Crystal record: Ba2TiS2Te2 (I4/mmm)

Ba2TiS2Te2 was built from Ba2ZrS2Te2 (I4/mmm; itself a constructed crystal) by replacing Zr by Ti.

VASP relaxed the cell in r2SCAN, with PBE PAW potentials (S, Ti_sv, Te, Ba_sv_GW), a 520 eV cutoff, Gaussian smearing of 0.1 eV. That geometry also served for the hybrid HSE06 (VASP). A copy was also relaxed with PBEsol (Quantum ESPRESSO).

Computing times, on virtual CPUs of a shared Intel Xeon server
Method | k-points | One run
r2SCAN (VASP) | 8×8×8 | not given
r2SCAN (GPAW) | 8×8×8 | 11 min on 8 CPUs
PBEsol (Quantum ESPRESSO) | 8×8×8 | not given
r2SCAN-L (VASP) | 8×8×8 | not given
HSE06 (VASP) | 8×8×8 | not given
PBEsol+DMFT (w2dynamics) | 8×8×8 | not given
One run is the wall time to compute the 7-atom cell from scratch, at fixed geometry with those k-points, plus any analysis of its bands, orbitals and charges, which differs between methods. HSE06 (VASP) takes its exact exchange from every second k-point along each axis. DMFT's k-points and times are for primitive cells, which can have fewer atoms, and one run covers its bands and all the iterations of its loop.

The formation energy's elemental references include the S8 molecule. HSE06 tends to make a metal's bands too wide and its moments too large, so a GGA is often nearer to measurement. The density of states is a broadened average over interpolated bands, and can be 20% or more from the value at the Fermi level itself.

The crystal is tetragonal (I4/mmm). Its primitive cell in fractional coordinates:
a, b, c = 4.892, 4.892, 9.341 Å; α, β, γ = 105.18°, 74.82°, 90°
S 0.5 0 0
S 0 0.5 0
Ti 0 0 0
Te 0.1649 0.8351 0.6703
Te 0.8351 0.1649 0.3297
Ba 0.3713 0.6287 0.2574
Ba 0.6287 0.3713 0.7426

At 0 K, the machine-learned potential PET-OMat-S finds it unstable, with imaginary vibration at the zone centre (down to 105i cm⁻¹).

Formation energy (eV/atom): r2SCAN gives −1.874, PBEsol gives −1.644
Volume per atom (Å³): r2SCAN gives 29.67, PBEsol gives 28.26
Bulk modulus (GPa): PBEsol gives 50
Density of states at E_F (states/eV per atom): r2SCAN gives 0.14, HSE06 gives 0.03, PBEsol gives 0.19
Shear modulus (GPa): PBEsol gives 22
Debye temperature from elasticity (K): PBEsol gives 218

It has no band gap in r2SCAN, and the states at the Fermi level are mainly Te p and Ti d. It has none in HSE06 either. Dynamical mean-field theory (PBEsol+DMFT in w2dynamics; U = 3.7 eV and J = 0.57 eV on Ti d; a static U of 3 eV on S p and 2 eV on Te p) describes the paramagnet at 600 K. Such results depend on U and J, and some true Mott insulators stay metals. The paramagnet is a Fermi liquid. It has a mass enhancement of 1.1 and no large unscreened d moment.